Relaxed structures from a DFT study of interstitial C in GaAl7N8 (Cm)

They can include metastable forms and reference structures, such as a clean host or a free molecule. Learned potentials proposed many of the starting structures, and made any amorphous part.

A periodic cell (Al28CGa4N32, charge +2), relaxed in r2SCAN:
65
Lattice="-5.0094 -6.2314 -5.3961 5.0094 -6.2314 5.3961 -5.0098 -6.2314 5.3975" pbc="T T T"
Al -5.057 -7.831 -2.756
Al -2.702 -6.235 -2.296
N -4.388 -9.339 -1.869
N -4.512 -6.236 -1.882
Al -2.504 -9.344 -1.834
Al -2.504 -3.127 -1.834
C -2.092 -6.232 -0.493
Ga -5.02 -9.359 -0.049
N -6.954 -9.321 -0.031
N -1.911 -9.347 -0.021
N -1.911 -3.123 -0.021
N -1.65 -6.236 0.61
Al -7.523 -10.877 0.806
N -4.405 -10.937 0.882
Al -2.521 -10.936 0.858
N 0.605 -10.877 0.878
N 0.65 -7.859 0.921
N -4.405 -7.753 0.897
N 0.65 -4.611 0.922
N 0.606 -1.595 0.88
Al -2.592 -8.044 1.076
Al -2.591 -4.428 1.076
N -6.923 -14.051 2.601
N -6.923 -10.883 2.601
N -1.927 -10.897 2.65
Al -0.047 -10.872 2.64
Al -5.02 -14.024 2.656
N -1.928 -14.036 2.651
Al -5.02 -10.908 2.655
Al -5.025 -7.787 2.705
Al 0.003 -7.8 2.697
Al 0.003 -4.67 2.697
N -1.907 -7.839 2.76
N -1.906 -4.632 2.759
N -4.385 -12.466 3.518
Al -2.461 -12.466 3.521
N 0.621 -9.363 3.526
N -4.384 -6.236 3.531
N -4.437 -15.568 3.57
Al -2.538 -15.536 3.607
N -4.436 -9.365 3.57
Al -2.538 -9.398 3.608
Al -2.502 -6.235 3.593
N 0.579 -6.236 3.564
Al 2.486 -6.235 3.569
Ga -0.009 -9.344 5.346
Al -5.01 -15.581 5.368
Ga -4.527 -12.466 5.396
N -1.951 -12.467 5.376
Al -0.019 -12.466 5.354
Al -5.011 -9.352 5.367
N -1.943 -9.381 5.365
N -1.915 -6.236 5.38
Al -0.008 -6.235 5.365
N 3.05 -6.235 5.357
Al -2.514 -7.827 6.202
Al -2.458 -14.053 6.321
Al -2.457 -10.88 6.321
N 0.605 -10.949 6.293
N 0.603 -7.765 6.279
Al 2.489 -7.766 6.255
N -1.897 -14.023 8.099
N -1.896 -10.91 8.099
Al -0.014 -10.916 8.1
Ga -0.013 -12.468 10.755

A periodic cell (Al28CGa4N32, charge +4), relaxed in r2SCAN:
65
Lattice="-5.0094 -6.2314 -5.3961 5.0094 -6.2314 5.3961 -5.0098 -6.2314 5.3975" pbc="T T T"
Al -5.118 -7.6 -2.578
N -4.309 -9.345 -2.204
Al -2.295 -9.346 -1.795
N -4.387 -6.175 -1.768
Al -2.486 -6.206 -1.812
N -6.951 -9.345 -0.013
N -1.896 -9.346 0.013
N -1.931 -6.212 0.012
N -1.921 -3.115 -0.015
Ga -5.074 -9.347 0.199
Al -7.497 -10.924 0.911
N -4.378 -10.945 0.883
Al -2.487 -10.9 0.917
N 0.631 -10.888 0.937
Al -2.488 -7.793 0.918
N 0.631 -7.807 0.937
N -4.379 -7.748 0.883
Al -2.51 -4.666 0.909
N 0.691 -4.313 1.114
N 0.688 -1.913 1.113
C 0.759 -3.113 1.802
N -6.858 -13.999 2.723
Al -4.96 -14.022 2.703
N -1.923 -14.009 2.719
N -6.888 -10.902 2.689
Al -5.005 -10.915 2.674
N -1.887 -10.904 2.697
Al 0 -10.874 2.716
Al -5.005 -7.778 2.675
N -1.887 -7.79 2.697
Al 0 -7.818 2.716
N -1.922 -4.683 2.718
Al -0.108 -4.861 2.817
N -4.384 -9.347 3.522
N 0.635 -9.346 3.549
N -4.416 -15.578 3.621
Al -2.526 -15.578 3.6
N -4.373 -12.435 3.568
Al -2.498 -12.424 3.61
Al -2.475 -9.347 3.58
Al 2.504 -9.346 3.557
N -4.372 -6.259 3.569
Al -2.496 -6.268 3.61
N 0.624 -6.287 3.627
Al 2.524 -6.254 3.585
Al -5.115 -9.348 5.168
Ga -5.073 -18.515 5.293
Ga -5.075 -12.648 5.29
Al -4.99 -15.579 5.416
N -1.902 -12.453 5.402
Al 0.016 -12.432 5.412
N -1.911 -9.346 5.383
Ga 0.047 -9.347 5.378
Al 0.015 -6.26 5.41
N 3.078 -6.25 5.409
N -1.902 -6.239 5.402
Al -2.488 -13.999 6.307
Al -2.311 -10.897 6.314
N 0.622 -10.931 6.329
Al -2.31 -7.795 6.313
N 0.621 -7.762 6.328
Al 2.499 -7.796 6.306
N -1.879 -14.022 8.086
N -1.849 -10.924 8.12
Al 0.049 -10.903 8.1

A periodic cell (Al28CGa4N32), relaxed in r2SCAN:
65
Lattice="-5.0094 -6.2314 -5.3961 5.0094 -6.2314 5.3961 -5.0098 -6.2314 5.3975" pbc="T T T"
Al -5.036 -7.747 -2.651
N -4.363 -9.326 -1.864
Al -2.467 -9.327 -1.833
N -4.407 -6.185 -1.792
Al -2.503 -6.17 -1.797
Al -2.398 -3.095 -1.809
N -6.935 -9.327 -0.02
Ga -4.989 -9.324 -0.024
N -1.899 -9.325 -0.024
N -1.951 -6.19 -0.037
N -1.783 -3.095 -0.008
Al -2.499 -10.91 0.826
Al -2.502 -7.737 0.819
Al -7.488 -10.871 0.881
N -4.388 -10.923 0.887
N 0.646 -10.837 0.884
N 0.647 -7.817 0.884
N -4.39 -7.726 0.887
Al -2.408 -4.633 0.905
N 0.515 -4.755 0.987
N 0.521 -1.442 0.985
N -1.857 -10.928 2.584
N -1.856 -7.709 2.568
N -6.869 -13.957 2.746
Al -4.965 -13.989 2.69
N -1.902 -14.002 2.736
N -6.879 -10.894 2.668
Al -4.992 -10.891 2.671
Al 0.047 -10.87 2.666
Al -4.995 -7.757 2.672
Al 0.046 -7.779 2.664
Al -0.03 -4.674 2.746
N -1.905 -4.646 2.734
Al -2.517 -9.313 3.242
N -4.361 -12.426 3.548
N -4.388 -9.323 3.509
N 0.732 -9.325 3.497
N -4.36 -6.223 3.547
N -4.415 -15.556 3.585
Al -2.517 -15.556 3.593
Al -2.475 -12.417 3.582
Al 2.506 -6.252 3.607
Al -2.475 -6.231 3.577
N 0.603 -6.235 3.606
C -1.716 -9.302 4.967
Ga -5.028 -18.631 5.364
Al -4.998 -15.558 5.378
Ga -5.032 -12.488 5.365
N -1.892 -12.411 5.404
Al 0.028 -12.403 5.401
Al -4.752 -9.329 5.422
Ga 0.183 -9.319 5.371
N -1.891 -6.245 5.4
Al 0.03 -6.247 5.402
N 3.062 -6.228 5.368
N -2.732 -9.342 5.8
Al -2.478 -14.015 6.277
N 0.697 -10.917 6.328
Al 2.604 -7.787 6.304
N 0.704 -7.727 6.332
Al -2.629 -11.064 6.479
Al -2.626 -7.599 6.469
N -1.872 -13.988 8.066
N -1.859 -10.931 8.15
Al 0.044 -10.892 8.086

A periodic cell (Al28CGa4N32, atomic moments summing to 1.3 μB), relaxed in r2SCAN:
65
Lattice="-5.0094 -6.2314 -5.3961 5.0094 -6.2314 5.3961 -5.0098 -6.2314 5.3975" pbc="T T T"
Al -5.024 -7.755 -2.677
N -4.366 -9.326 -1.872
Al -2.466 -9.328 -1.838
N -4.418 -6.185 -1.807
Al -2.511 -6.158 -1.792
Al -2.397 -3.095 -1.841
N -6.912 -12.444 0.008
N -6.946 -9.326 -0.022
Ga -4.998 -9.327 -0.032
N -1.901 -9.325 -0.029
N -1.957 -6.184 -0.029
N -1.855 -3.094 -0.009
Al -2.501 -10.903 0.826
Al -2.506 -7.745 0.816
Al -7.496 -10.866 0.882
N -4.389 -10.919 0.886
N 0.635 -10.846 0.878
N 0.636 -7.804 0.877
N -4.395 -7.732 0.884
N 0.532 -4.7 0.947
Al -2.446 -4.648 0.915
N 0.546 -1.501 0.936
N -1.875 -10.917 2.586
N -1.874 -7.722 2.566
Al -4.986 -13.99 2.689
N -1.894 -14.003 2.726
N -6.869 -10.89 2.667
Al -4.983 -10.895 2.673
Al 0.026 -10.871 2.657
Al -4.986 -7.754 2.673
Al 0.025 -7.778 2.654
Al -0.024 -4.667 2.727
N -1.902 -4.646 2.724
N -6.883 -13.929 2.774
Al -2.511 -9.315 3.302
N 0.752 -9.325 3.441
N -4.359 -12.432 3.541
N -4.358 -6.219 3.541
N -4.421 -15.558 3.577
Al -2.52 -15.556 3.589
Al -2.474 -12.418 3.582
N -4.388 -9.325 3.562
Al 2.498 -6.268 3.621
Al -2.472 -6.233 3.581
N 0.59 -6.237 3.593
C -1.631 -9.242 4.972
Ga 0.258 -9.315 5.304
Ga -5.026 -18.646 5.359
Al -5.004 -15.557 5.374
Ga -5.034 -12.471 5.356
N -1.901 -12.434 5.402
Al 0.011 -12.409 5.392
Al -4.917 -9.331 5.414
Al 0.009 -6.241 5.395
N 3.061 -6.235 5.38
N -2.359 -9.36 6.062
Al -2.485 -14.019 6.277
N 0.666 -10.911 6.317
Al 2.57 -7.772 6.317
N 0.68 -7.729 6.325
Al -2.596 -7.603 6.45
Al -2.616 -11.088 6.479
N -1.862 -13.992 8.065
Al 0.019 -10.894 8.084
N -1.878 -10.964 8.186

A periodic cell (Al28CGa4N32, charge -2), relaxed in r2SCAN:
65
Lattice="-5.0094 -6.2314 -5.3961 5.0094 -6.2314 5.3961 -5.0098 -6.2314 5.3975" pbc="T T T"
Al -5.044 -7.812 -2.725
Al -2.532 -9.399 -1.858
N -4.454 -6.222 -1.883
Al -2.575 -6.243 -1.866
N -4.452 -9.31 -1.77
N -2.128 -6.313 -0.083
Ga -0.146 -6.292 -0.099
N -2.026 -3.021 -0.08
Al -0.12 -3.046 -0.084
N -7.017 -9.307 0.042
Ga -5.075 -9.319 0.035
N -1.954 -9.349 -0.01
Al -0.049 -9.339 -0.018
Al -4.903 -6.225 -0.039
N -6.965 -12.472 0.056
Al -5.07 -12.477 0.059
C 0.026 -4.677 0.819
Al -7.564 -10.892 0.899
N -4.453 -10.926 0.932
Al -2.56 -10.895 0.876
N 0.562 -10.869 0.888
N -4.436 -7.753 0.936
Al -2.566 -7.815 0.893
N 0.56 -7.818 0.891
Al -2.201 -4.67 0.924
N 0.569 -1.58 0.887
N 1.288 -4.815 1.615
N -6.95 -14.039 2.675
Al -5.046 -14.039 2.69
N -1.924 -14.012 2.668
N -6.944 -10.894 2.691
Al -5.039 -10.896 2.718
N -1.944 -10.89 2.67
Al -0.048 -10.896 2.659
N -1.933 -7.791 2.681
Al -0.044 -7.759 2.679
Al -5.063 -7.746 2.685
N -2.029 -4.658 2.849
Al -0.084 -4.675 2.78
N -4.4 -12.485 3.494
N -4.449 -9.305 3.541
N 0.582 -9.344 3.489
Al 2.46 -9.303 3.539
Al 2.381 -6.12 3.459
N -4.395 -15.515 3.626
Al -2.531 -15.525 3.633
Al -2.501 -12.451 3.583
Al -2.543 -9.342 3.581
N -4.363 -6.275 3.584
Al -2.502 -6.261 3.643
N 0.468 -6.278 3.698
N -1.801 -12.465 5.331
N -1.903 -9.331 5.349
Ga 0.07 -9.345 5.361
N 2.977 -6.204 5.35
Ga 4.928 -6.222 5.36
Al -2.559 -13.924 6.28
N 0.683 -10.925 6.301
Al -2.55 -7.83 6.288
N 0.571 -7.762 6.333
Al 2.446 -7.754 6.27
Al -2.127 -10.905 6.375
N -1.956 -13.961 8.064
Al 0.203 -10.894 8.13
N -1.617 -10.88 8.23

A periodic cell (Al28CGa4N32, charge +3, atomic moments summing to 0.6 μB), relaxed in r2SCAN:
65
Lattice="-5.0094 -6.2314 -5.3961 5.0094 -6.2314 5.3961 -5.0098 -6.2314 5.3975" pbc="T T T"
Al -5.113 -7.644 -2.605
N -4.313 -9.346 -2.136
Al -2.347 -9.347 -1.814
N -4.398 -6.193 -1.779
Al -2.49 -6.212 -1.811
Al -2.504 -3.115 -1.834
N -6.951 -9.346 -0.012
N -1.896 -9.346 0.003
N -1.933 -6.209 0.011
N -1.928 -3.115 -0.01
Ga -5.054 -9.347 0.124
Al -7.497 -10.924 0.909
N -4.38 -10.938 0.881
Al -2.485 -10.899 0.907
N 0.628 -10.892 0.931
N -4.381 -7.755 0.881
Al -2.486 -7.794 0.907
N 0.628 -7.801 0.931
Al -2.514 -4.667 0.911
N 0.689 -4.369 1.085
N 0.689 -1.862 1.085
C 0.968 -3.115 1.805
N -6.854 -13.991 2.727
Al -4.967 -14.016 2.711
N -1.928 -14.01 2.718
N -6.892 -10.902 2.692
Al -5.006 -10.906 2.675
N -1.89 -10.901 2.693
Al 0 -10.881 2.712
Al -5.005 -7.787 2.675
N -1.89 -7.791 2.693
Al 0 -7.813 2.712
N -1.928 -4.683 2.718
Al -0.104 -4.817 2.792
N -4.397 -9.346 3.548
N 0.634 -9.347 3.549
N -4.413 -15.578 3.617
Al -2.528 -15.578 3.6
N -4.373 -12.427 3.575
Al -2.494 -12.424 3.612
Al -2.482 -9.346 3.583
N -4.373 -6.266 3.576
Al -2.494 -6.268 3.613
N 0.61 -6.269 3.617
Al 2.519 -6.249 3.586
Al -5.11 -9.347 5.225
Ga -5.057 -18.573 5.326
Ga -5.056 -12.582 5.326
Al -4.996 -15.578 5.409
N -1.902 -12.449 5.405
Al 0.009 -12.436 5.408
N -1.903 -9.347 5.372
Ga 0.04 -9.346 5.385
Al 0.009 -6.257 5.409
N 3.076 -6.252 5.407
N -1.903 -6.244 5.405
Al -2.488 -14 6.305
Al -2.362 -10.884 6.321
N 0.621 -10.935 6.331
Al -2.362 -7.809 6.321
N 0.621 -7.758 6.331
Al 2.495 -7.794 6.307
N -1.882 -14.022 8.088
N -1.844 -10.933 8.123
Al 0.042 -10.909 8.107

A periodic cell (Al28CGa4N32, charge +2), relaxed in r2SCAN:
65
Lattice="-5.0094 -6.2314 -5.3961 5.0094 -6.2314 5.3961 -5.0098 -6.2314 5.3975" pbc="T T T"
Ga -5.035 -6.284 -5.336
Al -5.054 -7.832 -2.59
Al -7.535 -9.371 -1.762
N -4.382 -9.396 -1.778
N -4.412 -6.275 -1.75
Al -2.486 -9.432 -1.685
Al -2.519 -6.28 -1.749
Al -2.491 -3.129 -1.736
N -6.532 -11.967 -0.276
Al -4.45 -12.462 0.026
Al 0.01 -9.366 0.036
N -6.96 -9.324 0.04
N -1.958 -6.268 0.046
Ga -0.01 -6.274 0.042
Al -0.032 -3.191 0.031
N -1.913 -3.15 0.033
N -2.034 -12.494 0.052
Ga -4.999 -9.371 0.06
N -1.872 -9.389 0.074
Al -4.994 -6.267 0.051
Al -2.491 -7.84 0.928
Al -2.517 -4.689 0.893
N -4.326 -10.921 1.004
Al -2.437 -10.89 1.014
N 0.601 -10.92 0.975
N 0.622 -7.859 0.966
N -4.377 -7.786 0.975
N 0.623 -4.684 0.958
N 0.504 -1.667 1.002
Al -7.6 -10.664 1.093
Al -5.004 -7.85 2.739
N -1.888 -7.826 2.746
Al 0.022 -7.829 2.741
N -1.896 -4.662 2.677
Al 0.016 -4.705 2.729
N -6.915 -14.1 2.817
Al -5.005 -14.055 2.756
N -1.917 -14.054 2.773
N -6.901 -10.942 2.758
Al -4.988 -10.941 2.758
N -1.883 -10.933 2.788
Al -0.004 -10.946 2.787
Al -2.574 -6.231 3.324
N -4.415 -15.616 3.644
N -4.395 -12.498 3.606
N 0.628 -9.379 3.608
N -4.399 -6.266 3.616
N 0.663 -6.268 3.586
Al 2.561 -6.274 3.581
Al -2.502 -12.495 3.655
N -4.415 -9.382 3.654
Al -2.52 -9.381 3.655
N -1.886 -12.503 5.44
Ga -0.008 -9.377 5.445
N -1.964 -9.431 5.455
C -2.056 -6.625 5.692
Al -2.502 -14.008 6.342
Al -2.5 -11.003 6.341
N 0.61 -10.968 6.363
Al 2.544 -7.872 6.386
N 0.631 -7.8 6.372
Al -2.698 -8.194 6.589
N -1.879 -14.066 8.128
N -1.887 -10.939 8.135
Al -0.003 -10.915 8.134

A periodic cell (Al28CGa4N32, charge +2), relaxed in r2SCAN:
65
Lattice="-5.0094 -6.2314 -5.3961 5.0094 -6.2314 5.3961 -5.0098 -6.2314 5.3975" pbc="T T T"
Al -5.027 -7.819 -2.719
Al -7.455 -9.42 -1.762
N -4.378 -9.362 -1.844
N -4.416 -6.269 -1.803
Al -2.481 -3.114 -1.829
Al -2.569 -9.628 -1.614
Al -2.596 -6.009 -1.62
N -6.944 -9.378 0.022
Ga -5.013 -9.368 0.028
Al -5.005 -6.264 0.031
N -1.911 -3.154 -0.028
N -1.891 -9.415 0.071
N -1.945 -6.223 0.069
N -4.397 -10.976 0.914
Al -2.509 -10.975 0.938
Al -7.506 -10.945 0.894
N 0.631 -10.916 0.913
N -4.375 -7.787 0.916
Al -2.493 -7.821 0.92
N 0.619 -7.845 0.908
Al -2.505 -4.654 0.939
N 0.628 -4.657 0.914
N 0.53 -1.615 0.866
C -7.015 -14.043 2.23
N -1.959 -14.053 2.699
Al -4.487 -14.05 2.739
N -1.862 -10.952 2.685
N -6.894 -10.943 2.698
Al -4.988 -10.937 2.694
Al 0.016 -10.919 2.678
Al -4.994 -7.818 2.689
N -1.888 -7.823 2.697
Al 0.011 -7.82 2.688
N -1.862 -4.675 2.689
Al 0.018 -4.709 2.678
N -6.554 -14.038 3.323
Al -2.504 -9.409 3.514
N 0.641 -9.376 3.543
N -4.369 -6.26 3.537
Al -2.474 -6.229 3.516
N -4.347 -15.65 3.621
N -4.313 -12.444 3.587
Al -2.421 -12.448 3.637
N -4.405 -9.378 3.577
N 0.606 -6.259 3.578
Al 2.5 -6.29 3.565
N -1.955 -9.407 5.314
N -1.9 -6.231 5.319
Al -4.981 -15.614 5.414
Ga -4.992 -12.481 5.408
N -1.879 -12.488 5.422
Al -5.034 -9.412 5.36
Ga 0.001 -9.376 5.372
Al 0.013 -6.261 5.375
N 3.043 -6.252 5.365
Al -2.685 -7.811 5.838
Al 2.547 -7.823 6.24
Al -2.496 -14.045 6.299
N 0.616 -10.95 6.31
Al -2.499 -10.929 6.288
N 0.63 -7.788 6.303
N -1.88 -14.043 8.08
N -1.884 -10.933 8.093
Al 0.023 -10.935 8.088
Ga -0.036 -12.448 10.748

A periodic cell (Al28CGa4N32, charge +1, atomic moments summing to 0.7 μB), relaxed in r2SCAN:
65
Lattice="-5.0094 -6.2314 -5.3961 5.0094 -6.2314 5.3961 -5.0098 -6.2314 5.3975" pbc="T T T"
Al -5.029 -7.79 -2.688
N -4.388 -9.309 -1.764
Al -2.48 -9.34 -1.758
N -4.447 -6.221 -1.822
Al -2.566 -6.227 -1.837
Ga -0.176 -6.45 -0.17
Al -0.169 -2.865 -0.17
N -6.929 -12.455 0.026
N -1.965 -12.448 0.04
Ga -0.018 -12.42 0.023
Al -0.003 -9.358 0.027
N -6.984 -9.332 0.024
N -1.906 -9.333 0.041
N -2.079 -6.258 -0.017
Al -4.971 -6.239 -0.018
N -2.017 -3.057 -0.014
Al -5.031 -12.47 0.069
Ga -5.041 -9.319 0.063
C 0.249 -4.649 0.475
Al -7.526 -10.898 0.923
N -4.417 -10.925 0.937
Al -2.525 -10.885 0.929
N 0.605 -10.862 0.943
Al -2.546 -7.807 0.94
N 0.59 -7.805 0.924
N -4.416 -7.739 0.934
Al -2.525 -4.656 0.896
N 0.584 -1.578 0.922
N 1.053 -4.702 1.417
N -6.932 -14.021 2.709
Al -5.031 -14.043 2.688
N -1.909 -14.015 2.717
N -6.924 -10.896 2.719
Al -5.027 -10.889 2.71
N -1.929 -10.887 2.721
Al -0.035 -10.894 2.704
N -1.905 -7.779 2.716
Al -0.018 -7.77 2.71
Al -5.028 -7.733 2.677
N -1.885 -4.658 2.704
Al -0.033 -4.668 2.985
N -4.392 -12.48 3.507
N -4.433 -9.294 3.545
N 0.593 -9.337 3.536
N -4.398 -15.55 3.63
Al -2.514 -15.547 3.618
Al -2.49 -12.449 3.615
Al -2.523 -9.333 3.61
Al 2.466 -9.327 3.563
N -4.367 -6.233 3.593
Al -2.491 -6.241 3.62
Al 2.502 -6.214 3.637
N 0.586 -6.255 3.682
N -1.87 -12.458 5.408
N -1.94 -9.338 5.408
Ga 0.02 -9.311 5.371
Al -2.521 -13.985 6.31
N 0.571 -10.92 6.336
Al -2.527 -7.794 6.309
N 0.588 -7.76 6.338
Al 2.461 -7.753 6.338
Al -2.117 -10.902 6.4
N -1.92 -13.986 8.108
N -1.778 -10.898 8.226
Al 0.077 -10.892 8.17

A periodic cell (Al28CGa4N32, charge +1, atomic moments summing to 0.6 μB), relaxed in r2SCAN:
65
Lattice="-5.0094 -6.2314 -5.3961 5.0094 -6.2314 5.3961 -5.0098 -6.2314 5.3975" pbc="T T T"
Al -4.664 -7.773 -2.765
N -4.38 -9.354 -1.842
Al -2.47 -9.379 -1.772
N -4.377 -6.23 -1.779
Al -2.477 -6.229 -1.764
Al -2.498 -3.151 -1.838
Al -7.705 -9.645 -1.609
Ga -5.025 -9.365 -0.006
N -1.935 -9.362 0.032
Ga -0.041 -6.252 0.039
Al -5 -6.245 0.012
N -1.972 -6.249 0.034
N -1.9 -3.156 -0.037
N -6.979 -9.415 0.08
Al -0.051 -9.376 0.05
N 0.713 -1.607 0.827
N -4.403 -10.955 0.918
Al -2.52 -10.926 0.909
N 0.592 -10.914 0.934
N -4.422 -7.779 0.919
Al -2.532 -7.812 0.919
N 0.605 -7.843 0.919
Al -2.516 -4.682 0.919
N 0.594 -4.649 0.923
Al -7.529 -10.974 0.955
N -1.515 -13.753 2.208
N -6.94 -14.031 2.703
Al -5.02 -14.048 2.721
N -6.91 -10.939 2.713
Al -5.03 -10.906 2.684
N -1.922 -10.906 2.719
Al -0.015 -10.932 2.714
Al -5.025 -7.81 2.697
N -1.899 -7.816 2.695
Al -0.004 -7.811 2.7
N -1.919 -4.71 2.718
Al -0.017 -4.673 2.705
C -2.226 -14.12 3.173
N -4.385 -6.254 3.539
Al 2.47 -6.228 3.53
N -4.535 -15.65 3.633
N -4.453 -12.459 3.577
N -4.419 -9.367 3.581
N 0.621 -9.367 3.551
Al -2.519 -9.337 3.584
Al -2.492 -6.29 3.589
N 0.575 -6.244 3.585
Al -2.608 -12.269 3.775
N 3.044 -6.202 5.304
Al -4.994 -9.364 5.377
N -1.94 -9.375 5.379
Ga -0.003 -9.386 5.383
Ga -5.016 -6.254 5.367
N -1.889 -6.243 5.388
Al 0.004 -6.234 5.389
N -1.9 -12.438 5.475
Al 2.469 -7.795 6.025
Al -2.515 -14.039 6.306
Al -2.523 -10.885 6.334
N 0.61 -10.949 6.326
Al -2.435 -7.807 6.259
N 0.623 -7.779 6.326
N -1.914 -14.037 8.098
Al -0.048 -10.956 8.083
N -1.924 -10.91 8.091

A periodic cell (Al28CGa4N32), relaxed in r2SCAN:
65
Lattice="-5.0094 -6.2314 -5.3961 5.0094 -6.2314 5.3961 -5.0098 -6.2314 5.3975" pbc="T T T"
Al -4.965 -7.828 -2.689
N -4.283 -9.353 -1.825
Al -2.375 -9.382 -1.778
N -4.386 -6.263 -1.818
Al -2.495 -6.255 -1.814
Al -2.452 -3.111 -1.85
N -1.85 -3.101 -0.065
N -1.921 -12.485 0.023
N -6.95 -9.372 -0.025
Ga -4.978 -9.376 -0.021
N -1.895 -9.364 0.045
Al -5.022 -6.291 -0.043
N -1.94 -6.224 0.008
Ga 0.014 -0.027 0.022
N -6.863 -12.544 0.107
Al -0.012 -9.347 0.057
Al -2.635 -4.612 0.655
N -4.376 -10.956 0.921
Al -7.488 -10.944 0.897
Al -2.482 -10.926 0.915
N 0.642 -10.89 0.92
N -4.375 -7.779 0.91
Al -2.486 -7.803 0.923
N 0.635 -7.819 0.938
N 0.713 -4.662 0.903
N 0.629 -1.626 0.931
N -2.738 -4.337 2.488
N -6.898 -14.033 2.724
Al -5.026 -13.993 2.702
N -1.853 -13.989 2.708
N -6.89 -10.925 2.695
Al -4.995 -10.919 2.692
N -1.859 -10.932 2.7
Al 0.038 -10.929 2.701
N -1.851 -7.902 2.706
Al -4.974 -7.822 2.69
Al 0.052 -7.802 2.714
Al 0.262 -4.71 2.713
C -1.658 -5.004 2.895
N 0.667 -9.366 3.54
N -4.369 -12.457 3.555
Al -2.475 -12.449 3.588
N -4.388 -9.38 3.584
Al -2.495 -9.418 3.587
N -4.349 -6.319 3.602
N 0.722 -6.291 3.63
Al 2.613 -6.256 3.6
N -4.512 -15.477 3.681
Al -2.642 -15.359 3.655
Al -2.483 -6.5 3.757
Ga -4.98 -12.462 5.405
N -1.9 -12.512 5.377
Al -4.954 -9.38 5.391
N -1.957 -9.357 5.388
Ga -0.024 -9.329 5.351
Al 0.061 -6.266 5.408
N 0.507 -10.962 6.168
Al -2.484 -14.035 6.309
Al -2.391 -10.941 6.312
N 0.65 -7.798 6.335
Al 2.543 -7.826 6.31
Al -2.498 -7.843 6.359
N -1.846 -14.038 8.071
N -1.778 -10.935 8.107
Al 0.266 -10.906 8.084

A periodic cell (Al28CGa4N32, charge -1, atomic moments summing to 0.6 μB), relaxed in r2SCAN:
65
Lattice="-5.0094 -6.2314 -5.3961 5.0094 -6.2314 5.3961 -5.0098 -6.2314 5.3975" pbc="T T T"
Al -5.034 -7.737 -2.656
N -4.368 -9.326 -1.87
Al -2.466 -9.328 -1.873
N -4.411 -6.177 -1.79
Al -2.506 -6.171 -1.813
Al -2.39 -3.095 -1.799
N -1.959 -6.199 -0.052
N -6.909 -12.454 0.008
N -6.941 -9.325 -0.017
Ga -4.995 -9.325 -0.028
N -1.907 -9.325 -0.05
Ga -0.032 -6.269 -0.033
N -1.773 -3.094 -0.002
Al -2.507 -10.903 0.818
Al -2.511 -7.744 0.809
Al -7.492 -10.872 0.884
N -4.394 -10.921 0.884
N 0.641 -10.826 0.888
N 0.644 -7.826 0.887
N -4.398 -7.726 0.882
Al -2.395 -4.638 0.904
N 0.478 -4.787 0.998
N 0.496 -1.413 0.987
N -1.863 -7.707 2.546
N -1.866 -10.929 2.564
Al -4.966 -13.985 2.682
N -1.899 -14.003 2.742
N -6.867 -13.946 2.731
N -6.872 -10.887 2.668
Al -4.982 -10.885 2.677
Al 0.034 -10.86 2.675
Al -4.984 -7.763 2.676
Al 0.035 -7.787 2.672
Al -0.034 -4.684 2.749
N -1.907 -4.645 2.742
Al -2.477 -9.312 3.308
N -4.358 -12.427 3.55
N -4.372 -9.323 3.516
N 0.748 -9.324 3.493
N -4.357 -6.223 3.548
N -4.418 -15.557 3.583
Al -2.519 -15.555 3.596
Al -2.471 -12.411 3.582
Al 2.504 -6.255 3.598
Al -2.47 -6.238 3.58
N 0.598 -6.243 3.611
C -1.669 -9.279 4.992
Ga -5.034 -18.62 5.365
Al -5.007 -15.557 5.375
N -1.9 -12.424 5.405
Al 0.02 -12.389 5.404
Al -4.708 -9.332 5.446
Ga 0.166 -9.318 5.377
Al 0.02 -6.259 5.408
N 3.058 -6.219 5.356
N -2.758 -9.354 5.875
Al -2.48 -14.012 6.281
N 0.72 -10.925 6.337
Al 2.617 -7.782 6.303
N 0.73 -7.718 6.342
Al -2.637 -11.039 6.445
Al -2.616 -7.645 6.418
N -1.863 -13.994 8.067
N -1.858 -10.947 8.14
Al 0.043 -10.897 8.078

A periodic cell (Al28CGa4N32, charge -1, atomic moments summing to 0.6 μB), relaxed in r2SCAN:
65
Lattice="-5.0094 -6.2314 -5.3961 5.0094 -6.2314 5.3961 -5.0098 -6.2314 5.3975" pbc="T T T"
Al -4.994 -7.758 -2.698
N -4.371 -9.337 -1.865
Al -2.473 -9.336 -1.857
N -4.412 -6.191 -1.816
Al -2.51 -6.194 -1.848
Al -2.385 -3.095 -1.792
N -1.978 -6.215 -0.074
Al -4.983 -12.453 0.022
N -1.92 -12.436 0.009
N -6.883 -12.313 0.001
N -6.942 -9.315 -0.02
Ga -4.996 -9.325 -0.02
N -1.901 -9.324 -0.043
Ga -0.052 -6.289 -0.036
N -1.781 -3.096 0.004
Al -2.514 -7.752 0.821
N -4.362 -10.906 0.901
Al -2.479 -10.877 0.885
Al -7.505 -10.831 0.9
N 0.622 -10.833 0.904
N 0.637 -7.836 0.895
N -4.394 -7.728 0.882
Al -2.41 -4.647 0.892
N 0.614 -1.493 0.935
N 0.445 -4.819 1.023
N -1.869 -7.699 2.55
N -6.886 -13.984 2.668
Al -4.973 -13.989 2.666
N -1.869 -13.989 2.725
N -6.873 -10.886 2.675
Al -4.983 -10.877 2.674
N -1.874 -10.851 2.681
Al 0.031 -10.849 2.694
Al 0.025 -7.783 2.683
Al -5.001 -7.743 2.666
N -1.925 -4.634 2.727
Al -0.055 -4.69 2.764
Al -2.53 -9.237 3.448
N -4.366 -12.431 3.549
N -4.427 -9.298 3.499
N 0.75 -9.319 3.504
N -4.359 -6.213 3.546
N -4.418 -15.552 3.577
Al -2.512 -15.542 3.588
Al -2.47 -12.412 3.601
Al -2.464 -6.221 3.592
N 0.603 -6.241 3.626
Al 2.507 -6.245 3.64
C -1.682 -8.916 5.136
Ga -4.997 -18.652 5.375
Al -5.007 -15.564 5.373
N -1.883 -12.503 5.405
Al 0.023 -12.418 5.386
Al -4.717 -9.391 5.422
Ga 0.152 -9.304 5.376
N -2.739 -9.696 5.561
Al -2.486 -14.041 6.293
N 0.687 -10.924 6.312
Al 2.61 -7.781 6.308
N 0.739 -7.7 6.336
Al -2.515 -7.622 6.279
Al -2.67 -11.19 6.468
N -1.88 -13.98 8.083
N -1.875 -10.945 8.139
Al 0.035 -10.892 8.071
